Relaxed structures: TaRh2Ni

Superlattices of TaRh2Ni and WRh2Ni were built with (100) interfaces. Each has n planes of Ta and then n of W, and n was varied. Indices refer to the conventional cell of the ordered crystal (Amm2). On the hexagonal axes of the simpler crystal in which Ni and Rh aren't told apart, (100) is of the type {0001}. Each stands free: its atoms and lattice relaxed, so the two kinds of layer share one in-plane lattice. The two pure crystals are given unstrained, in the same structure.

TaRh2Ni (Amm2), relaxed in PBEsol:
{"group": "Amm2", "cell": {"a": 4.302, "b": 5.405, "c": 9.32}, "sites": [["Ni", "4d", 0, 0.2443, 0.2514], ["Rh", "2a", 0, 0, 0.4989], ["Rh", "2b", 0.5, 0, 0.1693], ["Rh", "4e", 0.5, 0.2464, 0.4114], ["Ta", "2a", 0, 0, 0.0002], ["Ta", "2b", 0.5, 0, 0.6693]]}

TaRh2Ni (Amm2), relaxed in HSE06:
{"group": "Amm2", "cell": {"a": 4.303, "b": 5.417, "c": 9.321}, "sites": [["Ni", "4d", 0, 0.2428, 0.2516], ["Rh", "2a", 0, 0, 0.4992], ["Rh", "2b", 0.5, 0, 0.1687], ["Rh", "4e", 0.5, 0.2473, 0.4112], ["Ta", "2a", 0, 0, 0.0004], ["Ta", "2b", 0.5, 0, 0.6693]]}

TaWRh4Ni2 (Amm2), 1 + 1 superlattice, relaxed in PBEsol:
{"group": "Amm2", "cell": {"a": 4.275, "b": 5.387, "c": 9.269}, "sites": [["Ni", "4d", 0, 0.2461, 0.2515], ["Rh", "2a", 0, 0, 0.4983], ["Rh", "2b", 0.5, 0, 0.1674], ["Rh", "4e", 0.5, 0.2498, 0.4125], ["Ta", "2b", 0.5, 0, 0.6692], ["W", "2a", 0, 0, 0.0002]]}

TaWRh4Ni2 (Amm2), 1 + 1 superlattice, relaxed in HSE06:
{"group": "Amm2", "cell": {"a": 4.285, "b": 5.381, "c": 9.261}, "sites": [["Ni", "4d", 0, 0.2471, 0.2516], ["Rh", "2a", 0, 0, 0.4983], ["Rh", "2b", 0.5, 0, 0.1667], ["Rh", "4e", 0.5, 0.2496, 0.9126], ["Ta", "2b", 0.5, 0, 0.6692], ["W", "2a", 0, 0, 0.0006]]}

TaWRh4Ni2 (Cm), 2 + 2 superlattice, relaxed in PBEsol:
{"group": "Cm", "cell": {"a": 9.276, "b": 5.39, "c": 8.546, "beta": 90.0}, "sites": [["Ni", "4b", 0.2493, 0.2526, 0.4975], ["Ni", "4b", 0.2494, 0.249, 0.0024], ["Rh", "2a", 0.0005, 0.5, 0.4972], ["Rh", "2a", 0.3312, 0.5, 0.7534], ["Rh", "2a", 0.3326, 0.5, 0.2467], ["Rh", "2a", 0.4991, 0, 0.0029], ["Rh", "4b", 0.0876, 0.2526, 0.7524], ["Rh", "4b", 0.0892, 0.2506, 0.2478], ["Ta", "2a", 0.3301, 0, 0.7483], ["Ta", "2a", 0.4995, 0.5, 0.5014], ["W", "2a", 0.0002, 0, 0.9985], ["W", "2a", 0.3295, 0, 0.2515]]}

TaWRh4Ni2 (Cm), 2 + 2 superlattice, relaxed in HSE06:
{"group": "Cm", "cell": {"a": 9.263, "b": 5.382, "c": 8.573, "beta": 90.01}, "sites": [["Ni", "4b", 0.2492, 0.2473, 0.0024], ["Ni", "4b", 0.2493, 0.2517, 0.4974], ["Rh", "2a", 0.0003, 0.5, 0.4965], ["Rh", "2a", 0.3319, 0.5, 0.7541], ["Rh", "2a", 0.3339, 0.5, 0.246], ["Rh", "2a", 0.4986, 0, 0.0036], ["Rh", "4b", 0.0872, 0.2522, 0.7527], ["Rh", "4b", 0.0895, 0.2496, 0.2476], ["Ta", "2a", 0.33, 0, 0.7482], ["Ta", "2a", 0.4991, 0.5, 0.5016], ["W", "2a", 0.0003, 0, 0.9982], ["W", "2a", 0.3291, 0, 0.2515]]}

TaWRh4Ni2 (Amm2), 3 + 3 superlattice, relaxed in r2SCAN:
{"group": "Amm2", "cell": {"a": 12.868, "b": 5.412, "c": 9.315}, "sites": [["Ni", "4e", 0.5, 0.2442, 0.2519], ["Ni", "8f", 0.1636, 0.2495, 0.7506], ["Rh", "2a", 0, 0, 0.166], ["Rh", "2b", 0.5, 0, 0.498], ["Rh", "4c", 0.1633, 0, 0.5014], ["Rh", "4c", 0.3295, 0, 0.1683], ["Rh", "4d", 0, 0.2488, 0.9108], ["Rh", "8f", 0.3302, 0.2481, 0.4121], ["Ta", "2b", 0.5, 0, 0.0008], ["Ta", "4c", 0.3352, 0, 0.6698], ["W", "2a", 0, 0, 0.6707], ["W", "4c", 0.1677, 0, 0.9995]]}

TaWRh4Ni2 (Amm2), 3 + 3 superlattice, relaxed in PBEsol:
{"group": "Amm2", "cell": {"a": 12.825, "b": 5.389, "c": 9.276}, "sites": [["Ni", "4d", 0, 0.2444, 0.2519], ["Ni", "8f", 0.3363, 0.2499, 0.7505], ["Rh", "2a", 0, 0, 0.4975], ["Rh", "2b", 0.5, 0, 0.1663], ["Rh", "4c", 0.1703, 0, 0.1685], ["Rh", "4c", 0.3365, 0, 0.5007], ["Rh", "4e", 0.5, 0.2492, 0.911], ["Rh", "8f", 0.1697, 0.2478, 0.4124], ["Ta", "2a", 0, 0, 0.0009], ["Ta", "4c", 0.1649, 0, 0.6696], ["W", "2b", 0.5, 0, 0.6703], ["W", "4c", 0.3324, 0, 0.9998]]}

TaWRh4Ni2 (Amm2), 3 + 3 superlattice, relaxed in HSE06:
{"group": "Amm2", "cell": {"a": 12.864, "b": 5.382, "c": 9.263}, "sites": [["Ni", "4d", 0, 0.2452, 0.252], ["Ni", "8f", 0.3365, 0.2481, 0.7505], ["Rh", "2a", 0, 0, 0.4977], ["Rh", "2b", 0.5, 0, 0.1649], ["Rh", "4c", 0.1709, 0, 0.168], ["Rh", "4c", 0.3371, 0, 0.5009], ["Rh", "4e", 0.5, 0.2482, 0.9107], ["Rh", "8f", 0.1701, 0.2485, 0.4127], ["Ta", "2a", 0, 0, 0.0019], ["Ta", "4c", 0.165, 0, 0.6697], ["W", "2b", 0.5, 0, 0.6704], ["W", "4c", 0.3322, 0, 0.9997]]}

WRh2Ni (Amm2), relaxed in PBEsol:
{"group": "Amm2", "cell": {"a": 4.257, "b": 5.362, "c": 9.239}, "sites": [["Ni", "4d", 0, 0.245, 0.7503], ["Rh", "2a", 0, 0, 0.5018], ["Rh", "2b", 0.5, 0, 0.1667], ["Rh", "4e", 0.5, 0.2498, 0.9118], ["W", "2a", 0, 0, 0.0005], ["W", "2b", 0.5, 0, 0.6701]]}

WRh2Ni (Amm2), relaxed in HSE06:
{"group": "Amm2", "cell": {"a": 4.248, "b": 5.359, "c": 9.248}, "sites": [["Ni", "4d", 0, 0.2434, 0.7503], ["Rh", "2a", 0, 0, 0.5027], ["Rh", "2b", 0.5, 0, 0.1658], ["Rh", "4e", 0.5, 0.2496, 0.9114], ["W", "2a", 0, 0, 0.0003], ["W", "2b", 0.5, 0, 0.6709]]}
